Relaxed surfaces of VGaGe (Fdd2)

Miller indices refer to the conventional cell with roughly a = 4.9 Å, b = 8.5 Å, c = 8.3 Å. A slab's termination, or an adsorbate's site, needn't be the most stable one. Unless it was free, the lattice is the bulk crystal's, which may come from another functional.

A (111) slab (24 Ga, 24 Ge and 24 V atoms), relaxed in r2SCAN with the first 32 atoms held:
72
Lattice="9.6926 0 0 2.5819 9.5718 0 0 0 25.9857" pbc="T T F"
Ge 2.538 0.519 11.089
Ge 7.384 0.519 11.089
Ge 3.829 5.305 11.089
Ge 8.675 5.305 11.089
Ga 2.499 3.088 11.455
Ga 7.345 3.088 11.455
Ga 3.79 7.874 11.455
Ga 8.636 7.874 11.455
Ga 4.894 1.154 12.401
Ga 9.74 1.154 12.401
Ga 6.185 5.94 12.401
Ga 11.031 5.94 12.401
V 4.975 3.696 12.712
V 9.821 3.696 12.712
V 6.266 8.482 12.712
V 11.112 8.482 12.712
V 2.52 1.759 13.652
V 7.366 1.759 13.652
V 3.81 6.544 13.652
V 8.657 6.544 13.652
Ge 2.624 4.296 13.944
Ge 7.471 4.296 13.944
Ge 3.915 9.082 13.944
Ge 8.762 9.082 13.944
Ge 5.024 2.366 14.897
Ge 9.87 2.366 14.897
Ge 6.315 7.151 14.897
Ge 11.161 7.151 14.897
Ga 3.694 0.149 15.263
Ga 8.54 0.149 15.263
Ga 4.985 4.935 15.263
Ga 9.831 4.935 15.263
Ge 6.326 3.646 7.242
Ge 7.617 8.432 7.242
Ga 4.815 1.503 7.633
Ga 6.106 6.289 7.633
Ga 9.805 1.877 7.671
Ga 11.096 6.663 7.671
Ga 8.618 4.231 8.405
Ga 9.909 9.016 8.405
Ga 3.669 4.052 8.503
Ga 4.96 8.838 8.503
V 2.439 1.808 8.956
V 7.348 1.933 8.967
V 3.73 6.594 8.956
V 8.639 6.719 8.967
V 6.152 4.703 9.807
V 1.353 4.769 9.764
V 7.443 9.489 9.807
V 2.644 9.555 9.764
Ge 4.995 2.458 10.143
Ge 6.286 7.244 10.143
Ge 9.806 2.547 10.167
Ge 11.097 7.333 10.167
Ga 7.414 2.872 16.06
Ga 8.705 7.658 16.06
V 1.319 0.779 16.497
Ga 2.512 3.046 16.503
V 2.61 5.565 16.497
Ga 3.803 7.832 16.503
V 6.172 0.667 16.606
V 7.463 5.453 16.606
V 5.068 3.455 17.391
V 9.749 3.462 17.376
V 6.359 8.241 17.391
V 11.04 8.247 17.376
Ge 3.756 1.153 17.745
Ge 5.047 5.939 17.745
Ge 8.797 1.094 17.851
Ge 10.088 5.88 17.851
Ge 7.382 3.252 18.492
Ge 8.672 8.038 18.492

A (111) slab (12 Ga, 12 Ge and 12 V atoms), relaxed in r2SCAN with the first 12 atoms held:
36
Lattice="5.962 0 0 -0.1819 7.7806 0 0 0 25.0329" pbc="T T F"
Ge 1.097 2.347 11.089
Ge 3.987 6.237 11.089
Ga 4.973 3.847 11.455
Ga 1.901 7.738 11.455
Ga 5.064 0.726 12.401
Ga 1.992 4.616 12.401
V 3.072 2.307 12.712
V 0 6.198 12.712
V 0.091 3.071 13.652
V 2.981 6.961 13.652
Ge 1.188 0.779 13.944
Ge 4.078 4.669 13.944
Ge 3.955 3.393 7.202
Ge 0.883 7.283 7.202
Ga 4.788 0.91 7.605
Ga 1.716 4.8 7.605
Ga 2.005 1.604 8.499
Ga 4.895 5.494 8.499
V -0.032 3.122 8.954
V 2.858 7.012 8.954
V 2.982 3.875 9.778
V -0.09 7.766 9.778
Ge 4.065 1.575 10.133
Ge 0.993 5.465 10.133
Ge 4.171 1.577 14.872
Ge 1.099 5.467 14.872
Ga 2.061 3.077 15.26
Ga 4.951 6.968 15.26
Ga 5.076 3.833 16.406
Ga 2.004 7.724 16.406
V 0.183 1.512 16.483
V 3.073 5.402 16.483
V 3.297 2.152 17.345
V 0.225 6.042 17.345
Ge 1.387 3.707 17.762
Ge 4.277 7.598 17.762

A (010) slab (12 Ga, 12 Ge and 12 V atoms), relaxed in r2SCAN with the first 12 atoms held:
36
Lattice="4.9089 0 0 0 8.3576 0 0 0 25.3284" pbc="T T F"
Ge 1.228 0.772 11.586
V 3.673 2.23 11.589
Ga 1.223 3.658 11.587
Ge 3.682 4.951 11.586
V 1.219 6.409 11.589
Ga 3.678 7.836 11.587
V 2.463 0.168 13.742
Ga 0.004 1.596 13.74
Ge 2.454 2.889 13.739
V 0.008 4.347 13.742
Ga 2.459 5.775 13.74
Ge 0 7.068 13.739
Ge 3.62 0.882 7.112
Ge 1.166 5.061 7.112
Ga 3.657 3.625 7.203
Ga 1.202 7.804 7.203
V 1.126 2.251 7.32
V 3.581 6.43 7.32
V 4.882 0.214 9.409
Ga 2.475 1.588 9.389
V 2.427 4.392 9.409
Ga 0.021 5.767 9.389
Ge 4.881 2.924 9.453
Ge 2.427 7.102 9.453
Ge 3.667 0.845 15.871
V 1.223 2.294 15.929
Ga 3.725 3.675 15.923
Ge 1.213 5.023 15.871
V 3.678 6.473 15.929
Ga 1.27 7.853 15.923
V 4.784 0.067 17.984
V 2.329 4.246 17.984
Ga 2.437 1.475 18.13
Ga 4.891 5.653 18.13
Ge 4.83 2.92 18.209
Ge 2.376 7.098 18.209

A (113) slab (20 Ga, 20 Ge and 20 V atoms), relaxed in r2SCAN with the first 20 atoms held:
60
Lattice="7.7229 0 0 -1.6228 9.7802 0 0 0 24.5867" pbc="T T F"
Ga 0.799 1.351 10.29
V 3.125 2.985 10.263
Ga -0.012 6.241 10.29
V 2.314 7.875 10.263
V 2.405 0.321 12.009
Ge 4.748 1.965 11.958
Ga 6.996 3.582 12.04
V 1.594 5.211 12.009
Ge 3.936 6.855 11.958
Ga 6.184 8.472 12.04
Ge 1.666 2.71 12.542
Ge 0.854 7.6 12.542
V 7.057 1.077 12.602
Ga 3.92 4.332 12.629
V 6.246 5.967 12.602
Ga 3.108 9.222 12.629
Ge 0.956 0.057 14.297
V 5.525 3.303 14.348
Ge 0.145 4.947 14.297
V 4.714 8.193 14.348
Ge 5.498 0.848 7.231
Ge 4.687 5.738 7.231
Ga -0.165 2.55 7.261
Ga -0.976 7.44 7.261
V 2.196 4.108 7.505
V 1.384 8.998 7.505
Ge 2.204 1.592 7.694
Ge 1.393 6.482 7.694
Ga 4.605 3.192 7.91
Ga 3.794 8.082 7.91
V -0.799 4.877 8.042
V -1.611 9.767 8.042
Ga 3.863 0.637 9.637
Ga 3.051 5.527 9.637
V 6.19 2.225 9.674
Ge 0.794 3.843 9.694
V 5.378 7.115 9.674
Ge -0.017 8.733 9.694
Ge 5.409 4.607 10.198
Ge 4.597 9.497 10.198
Ga 3.233 1.68 14.375
Ga 2.421 6.57 14.375
Ge 5.612 0.788 14.858
Ga 0.187 2.469 14.923
Ge 4.801 5.678 14.858
Ga -0.624 7.359 14.923
V 2.441 4.059 14.961
V 1.63 8.949 14.961
V 1.772 1.361 16.637
V 0.96 6.251 16.637
Ge 4.027 3.033 16.652
Ge 3.215 7.923 16.652
Ga 6.4 4.718 16.784
Ga 5.589 9.609 16.784
V 6.401 2.189 17.048
V 5.589 7.079 17.048
Ga 4.21 0.505 17.227
Ga 3.398 5.395 17.227
Ge 1.029 3.664 17.328
Ge 0.217 8.554 17.328

A (110) slab (20 Ga, 20 Ge and 20 V atoms), relaxed in r2SCAN with the first 12 atoms held:
60
Lattice="8.3576 0 0 0.111 9.9133 0 0 0 23.104" pbc="T T F"
Ga 0.632 2.381 11.548
V 6.239 2.378 11.545
Ga 0.688 7.338 11.548
V 6.294 7.335 11.545
Ge 3.518 2.385 11.551
Ga 2.749 4.864 11.555
Ge 5.635 4.862 11.55
V 8.356 4.864 11.559
Ge 3.573 7.341 11.551
Ga 2.805 9.82 11.555
Ge 5.691 9.819 11.55
V 8.411 9.821 11.559
Ge 5.733 2.587 7.225
Ga 2.53 2.706 7.196
Ga 0.678 4.943 7.178
Ge 5.789 7.544 7.225
Ga 2.585 7.663 7.196
Ga 0.734 9.9 7.178
Ge 3.658 0.142 7.265
Ge 3.714 5.099 7.265
V 6.308 0.063 7.382
V 8.281 2.458 7.418
V 6.363 5.02 7.382
V 8.336 7.414 7.418
V 2.079 1.18 9.333
V 2.135 6.137 9.333
Ga 4.821 1.202 9.399
V 4.158 3.649 9.395
Ga 6.915 3.626 9.444
Ge 1.451 3.684 9.419
Ga 4.876 6.159 9.399
Ge 1.506 8.64 9.419
V 4.214 8.606 9.395
Ga 6.971 8.583 9.444
Ge 7.716 1.147 9.459
Ge 7.772 6.104 9.459
Ge 7.689 3.64 13.633
Ge 7.744 8.597 13.633
Ge 1.382 1.07 13.683
Ga 6.853 1.138 13.658
Ga 4.794 3.576 13.686
Ge 1.437 6.026 13.683
Ga 6.909 6.095 13.658
Ga 4.849 8.532 13.686
V 4.101 1.132 13.751
V 2.053 3.562 13.753
V 4.156 6.089 13.751
V 2.109 8.519 13.753
V 8.261 2.354 15.669
V 6.293 4.708 15.728
V 8.317 7.311 15.669
V 6.348 9.665 15.728
Ge 5.66 2.19 15.845
Ge 5.716 7.147 15.845
Ga 2.502 2.034 15.894
Ge 3.67 4.557 15.854
Ga 2.558 6.991 15.894
Ge 3.725 9.513 15.854
Ga 0.597 4.799 15.957
Ga 0.653 9.756 15.957

A (001) slab (12 Ga, 12 Ge and 12 V atoms, net moment 1.3 μB), relaxed in r2SCAN with the first 14 atoms held:
36
Lattice="4.9089 0 0 0 8.6132 0 0 0 27.0953" pbc="T T F"
Ga 0.004 4.288 11.458
Ga 2.459 8.595 11.458
V 1.219 2.125 12.12
V 3.673 6.432 12.12
Ge 2.454 4.273 12.752
Ge 0 8.579 12.752
Ga 3.678 2.108 13.548
Ga 1.223 6.415 13.548
V 0.008 4.251 14.209
V 2.463 8.558 14.209
Ge 1.228 2.093 14.841
Ge 3.682 6.399 14.841
Ga 2.459 4.235 15.637
Ga 0.004 8.541 15.637
Ga 0.024 8.436 7.306
V 3.752 2.003 8.171
V 1.342 6.309 8.179
Ge 0 4.228 8.254
Ge 2.433 8.546 8.529
Ga 1.258 2.15 9.316
Ga 3.769 6.402 9.291
V 4.9 0.024 10.045
V 2.439 4.332 9.983
Ge 3.672 2.174 10.754
Ge 1.221 6.453 10.755
V 3.678 2.071 16.301
V 1.223 6.37 16.31
Ge 2.464 8.521 16.831
Ge 4.885 4.236 17.113
Ga 1.281 2.046 17.857
Ga 3.645 6.411 17.9
V 2.434 4.241 18.24
V 0.008 8.536 18.317
Ge 3.813 2.253 19.029
Ge 1.123 6.244 19.045
Ga 2.462 8.548 19.43
